Relaxed structures from a DFT study of interstitial Ta in In4AsP3 (P-43m)

They can include metastable forms and reference structures, such as a clean host or a free molecule. Learned potentials proposed many of the starting structures, and made any amorphous part.

A periodic cell (As6In24P18Ta, charge +1, net moment 2 μB), relaxed in DD-RSH-CAM:
49
Lattice="-5.9341 -5.9341 5.9341 -5.9341 5.9341 5.9341 -5.9341 0 -11.8683" pbc="T T T"
In -7.548 1.446 -7.403
P -8.968 -3.006 -5.923
P -9 2.933 -5.929
As -11.859 5.917 -5.877
As -6.012 0.046 -5.834
In -10.406 -4.415 -4.376
In -13.404 -1.506 -4.388
In -7.552 -1.511 -4.424
In -10.425 1.482 -4.391
In -13.378 4.4 -4.4
In -4.628 1.643 -4.276
P -11.979 -3.035 -2.941
P -9.016 -0.064 -2.932
P -14.843 -0.023 -2.91
P -11.895 2.959 -2.912
P -6.175 3.038 -2.891
P -2.765 -0.2 -2.834
In -10.509 -1.569 -1.488
In -4.515 -1.538 -1.526
In -7.578 1.45 -1.493
In -13.393 1.498 -1.462
In -10.454 4.47 -1.417
P -8.715 -2.861 -0.159
As -5.924 0.051 -0.028
P -8.974 2.944 -0.002
As -11.933 -0.039 0.055
Ta -7.865 -4.448 1.518
In -13.544 -1.494 1.496
In -7.461 -1.337 1.519
In -10.39 1.481 1.495
In -4.391 1.456 1.534
In -7.402 4.218 1.5
P -6.065 -3.099 2.862
P -11.88 2.972 2.885
P -3.017 -0.094 2.983
P -14.938 -0.011 3.007
P -8.971 0.017 3.014
P -5.897 2.873 2.987
In -13.342 1.472 4.262
In -4.516 -1.583 4.426
In -10.434 -1.55 4.402
In -4.483 4.416 4.429
In -7.47 1.501 4.453
In -7.494 -4.435 4.617
As -5.981 -0.032 5.94
P -8.91 3.006 5.909
P -8.97 -2.926 5.983
As -11.902 0.041 6.001
In -10.236 1.501 7.443

A periodic cell (As6In24P18Ta, net moment 3 μB), relaxed in DD-RSH-CAM:
49
Lattice="-5.9341 -5.9341 5.9341 -5.9341 5.9341 5.9341 -5.9341 0 -11.8683" pbc="T T T"
In -7.452 1.468 -7.522
In -10.304 -1.56 -7.419
As -5.926 0.027 -5.989
P -8.915 2.886 -6.032
P -8.8 -3.067 -5.907
As -11.828 -0.038 -5.933
In -10.512 -4.432 -4.41
In -7.435 -1.368 -4.394
In -10.354 1.517 -4.442
In -4.448 1.451 -4.377
In -13.354 4.415 -4.442
P -11.908 -2.918 -2.962
P -2.975 -0.039 -2.953
P -5.914 2.946 -2.96
P -11.829 2.988 -2.988
P -8.921 0.044 -2.933
In -13.348 1.478 -1.632
In -4.389 -1.556 -1.457
In -10.344 -1.517 -1.494
In -7.387 1.496 -1.513
In -10.326 4.41 -1.486
In -7.632 -4.205 -1.378
As -0.055 0.009 -0.06
P -8.795 2.986 -0.053
As -11.886 0.043 0.025
As -5.929 -0.036 0.007
P -8.989 -2.839 0.221
In -13.368 -1.685 1.425
In -10.161 1.501 1.454
In -4.426 1.5 1.494
In -7.408 4.45 1.514
In -7.385 -1.473 1.625
Ta -13.45 1.585 1.877
P -14.961 -0.22 2.709
P -11.636 3.08 2.742
P -2.972 -0.045 2.929
P -5.903 -2.998 3.006
P -8.868 0.009 3.034
P -5.923 2.962 2.958
In -7.505 -4.408 4.401
In -10.439 -1.434 4.43
In -4.434 4.427 4.423
In -7.392 1.511 4.453
P -8.957 -2.941 5.903
As -11.961 0.096 5.903
P -8.868 2.918 5.968
In -7.473 -1.51 7.397
In -10.381 1.483 7.434
P -8.925 -0.031 8.87

A periodic cell (As6In24P18Ta, charge +2, net moment 3 μB), relaxed in DD-RSH-CAM:
49
Lattice="-5.9341 -5.9341 5.9341 -5.9341 5.9341 5.9341 -5.9341 0 -11.8683" pbc="T T T"
In -7.487 1.48 -7.459
As -5.885 0.016 -6.019
P -8.937 2.944 -5.967
P -8.864 -3.001 -5.911
In -10.394 1.493 -4.473
In -10.565 -4.41 -4.413
In -7.449 -1.306 -4.449
In -4.454 1.487 -4.419
P -11.959 -2.935 -2.958
P -2.987 -0.029 -3.002
P -8.938 0.052 -2.959
P -5.94 2.942 -2.961
P -11.869 2.976 -3.031
In -13.359 1.481 -1.663
In -10.32 -1.573 -1.593
In -4.365 -1.532 -1.495
In -7.421 1.484 -1.493
In -10.353 4.345 -1.534
In -7.505 -4.409 -1.333
As -5.929 -0.057 -0.027
As -11.857 -0.03 -0.043
P -8.865 2.969 -0.017
P -8.958 -2.928 0.056
In -13.374 -1.637 1.475
In -7.431 -1.5 1.522
In -1.544 -1.51 1.473
Ta -13.406 1.531 1.507
In -10.242 1.474 1.47
In -4.45 1.479 1.492
In -7.425 4.418 1.517
P -5.974 -3.023 2.948
P -2.984 -0.032 2.949
P -14.835 0.05 2.927
P -11.943 2.931 2.92
P -8.889 -0.015 2.982
P -5.938 2.942 2.957
In -4.481 -1.533 4.348
In -7.498 -4.445 4.413
In -10.37 -1.52 4.403
In -7.412 1.483 4.427
In -4.444 4.412 4.404
P -8.944 -2.991 5.915
As -5.932 -0.06 5.924
As -11.866 -0.031 5.922
P -8.895 2.908 5.928
As -5.972 5.909 5.891
In -7.505 -1.509 7.396
In -10.388 1.497 7.424
P -8.944 -0.02 8.871

A periodic cell (As6In24P18Ta, charge +2, net moment 1 μB), relaxed in HSE06:
49
Lattice="-5.9341 -5.9341 5.9341 -5.9341 5.9341 5.9341 -5.9341 0 -11.8683" pbc="T T T"
P -8.912 -0.105 -8.879
In -7.465 1.43 -7.493
In -10.377 -1.556 -7.383
In -10.38 4.406 -7.415
As -5.89 0.032 -5.966
P -8.939 2.847 -6.012
As -11.86 -0.062 -5.875
P -8.753 -3.139 -5.806
In -10.564 -4.448 -4.417
In -7.409 -1.364 -4.419
In -10.352 1.465 -4.41
In -13.377 4.375 -4.411
In -4.44 1.449 -4.322
P -11.82 2.959 -2.974
P -11.914 -2.951 -2.919
P -3.002 -0.078 -2.913
P -8.91 -0.011 -2.914
P -5.93 2.933 -2.921
In -13.357 1.462 -1.652
In -10.347 -1.542 -1.467
In -7.389 1.449 -1.486
In -4.4 -1.566 -1.379
In -10.352 4.352 -1.429
In -7.606 -4.216 -1.277
As -0.074 -0.037 -0.021
P -8.797 2.952 -0.023
As -5.943 -0.058 0.058
As -11.923 0.033 0.065
P -8.996 -2.846 0.249
In -13.366 -1.774 1.406
In -10.144 1.464 1.468
In -4.438 1.46 1.555
In -7.422 4.424 1.56
In -7.391 -1.485 1.675
Ta -13.422 1.448 1.943
P -14.938 -0.243 2.738
P -11.703 3.003 2.804
P -5.931 2.938 2.996
P -5.919 -3.041 3.057
P -8.893 -0.012 3.074
In -7.53 -4.447 4.448
In -10.436 -1.476 4.488
In -7.399 1.489 4.478
As -11.962 0.059 5.946
P -8.972 -2.989 5.956
P -8.885 2.884 5.995
In -7.495 -1.548 7.438
In -10.395 1.461 7.47
P -8.941 -0.056 8.902

A periodic cell (As6In24P18Ta, charge +3, net moment 2 μB), relaxed in DD-RSH-CAM:
49
Lattice="-5.9341 -5.9341 5.9341 -5.9341 5.9341 5.9341 -5.9341 0 -11.8683" pbc="T T T"
P -8.857 -0.008 -8.868
In -10.344 -1.497 -7.441
In -7.383 1.495 -7.427
P -8.926 -2.98 -5.937
As -11.842 -0.026 -5.916
As -5.915 -0.044 -5.914
P -8.874 2.91 -5.927
In -7.484 -1.51 -4.459
In -10.366 -4.446 -4.432
In -13.336 -1.51 -4.393
In -10.366 1.512 -4.428
In -13.341 4.436 -4.398
P -11.849 -2.985 -2.965
P -8.927 -0.018 -2.991
P -11.894 2.911 -2.97
P -5.998 -2.917 -2.929
P -2.987 0.08 -2.943
In -7.427 1.513 -1.699
In -4.37 -1.525 -1.578
In -10.428 4.425 -1.578
In -7.489 -4.441 -1.53
In -16.212 -1.512 -1.453
In -10.372 -1.499 -1.521
In -13.424 1.499 -1.506
P -8.93 -2.978 -0.038
As -11.904 -0.022 -0.029
As -5.937 0.041 0.014
P -8.833 2.924 0.043
In -10.372 -4.422 1.47
In -7.427 -1.689 1.494
In -13.405 -1.507 1.49
In -10.574 1.545 1.505
Ta -7.454 1.501 1.525
In -4.225 1.521 1.507
In -7.451 4.63 1.515
P -11.829 -2.921 2.919
P -8.845 0.046 2.912
P -5.992 2.914 2.918
P -5.9 -2.978 2.998
P -14.841 -0.032 2.964
In -7.397 -4.43 4.449
In -10.407 -1.521 4.475
In -7.472 1.531 4.649
P -8.844 -2.917 5.9
As -11.845 0.07 5.906
As -5.925 5.894 5.922
P -8.951 3.03 5.996
In -10.348 1.503 7.481
P -8.905 -0.032 8.884

A periodic cell (As6In24P18Ta, charge +3, atomic moments summing to 1.1 μB), relaxed in r2SCAN+rVV10:
49
Lattice="-5.9341 -5.9341 5.9341 -5.9341 5.9341 5.9341 -5.9341 0 -11.8683" pbc="T T T"
P -8.857 -0.008 -8.868
In -10.344 -1.497 -7.441
In -7.383 1.495 -7.427
P -8.926 -2.98 -5.937
As -11.842 -0.026 -5.916
As -5.915 -0.044 -5.914
P -8.874 2.91 -5.927
In -7.484 -1.51 -4.459
In -10.366 -4.446 -4.432
In -13.336 -1.51 -4.393
In -10.366 1.512 -4.428
In -13.341 4.436 -4.398
P -11.849 -2.985 -2.965
P -8.927 -0.018 -2.991
P -11.894 2.911 -2.97
P -5.998 -2.917 -2.929
P -2.987 0.08 -2.943
In -7.427 1.513 -1.699
In -4.37 -1.525 -1.578
In -10.428 4.425 -1.578
In -7.489 -4.441 -1.53
In -16.212 -1.512 -1.453
In -10.372 -1.499 -1.521
In -13.424 1.499 -1.506
P -8.93 -2.978 -0.038
As -11.904 -0.022 -0.029
As -5.937 0.041 0.014
P -8.833 2.924 0.043
In -10.372 -4.422 1.47
In -7.427 -1.689 1.494
In -13.405 -1.507 1.49
In -10.574 1.545 1.505
Ta -7.454 1.501 1.525
In -4.225 1.521 1.507
In -7.451 4.63 1.515
P -11.829 -2.921 2.919
P -8.845 0.046 2.912
P -5.992 2.914 2.918
P -5.9 -2.978 2.998
P -14.841 -0.032 2.964
In -7.397 -4.43 4.449
In -10.407 -1.521 4.475
In -7.472 1.531 4.649
P -8.844 -2.917 5.9
As -11.845 0.07 5.906
As -5.925 5.894 5.922
P -8.951 3.03 5.996
In -10.348 1.503 7.481
P -8.905 -0.032 8.884

A periodic cell (As6In24P18Ta, charge +2, atomic moments summing to 0.6 μB), relaxed in r2SCAN+rVV10:
49
Lattice="-5.9341 -5.9341 5.9341 -5.9341 5.9341 5.9341 -5.9341 0 -11.8683" pbc="T T T"
In -7.515 1.431 -7.414
P -8.938 -3.012 -5.954
P -8.972 2.914 -5.945
As -11.847 5.891 -5.887
As -5.951 0.054 -5.85
In -7.508 -1.504 -4.456
In -10.386 -4.414 -4.404
In -13.4 -1.53 -4.392
In -10.393 1.46 -4.413
In -13.353 4.357 -4.415
P -11.962 -3.049 -2.959
P -8.988 -0.09 -2.951
P -2.735 -0.244 -2.876
P -14.833 -0.042 -2.917
P -11.859 2.935 -2.934
P -6.177 3.067 -2.875
In -10.505 -1.57 -1.516
In -4.503 -1.574 -1.524
In -7.567 1.438 -1.509
In -13.366 1.484 -1.492
In -10.423 4.454 -1.446
P -8.727 -2.915 -0.163
As -5.903 0.039 -0.056
As -11.921 -0.052 0.032
P -8.956 2.931 -0.014
In -13.535 -1.489 1.475
In -7.437 -1.349 1.482
In -4.366 1.427 1.52
In -10.376 1.46 1.466
In -7.34 4.156 1.482
Ta -7.881 -4.469 1.551
In -10.587 -4.237 1.67
P -6.064 -3.128 2.838
P -11.855 2.962 2.859
P -2.981 -0.118 2.955
P -14.924 -0.006 2.986
P -8.954 -0.008 2.984
P -5.863 2.831 2.986
In -13.319 1.471 4.224
In -10.411 -1.539 4.409
In -4.464 -1.546 4.445
In -7.456 1.464 4.43
In -4.466 4.393 4.423
In -7.462 -4.448 4.623
As -5.981 -0.057 5.937
P -8.89 2.967 5.893
P -8.959 -2.946 5.966
As -11.923 0.04 6.002
In -10.216 1.476 7.434
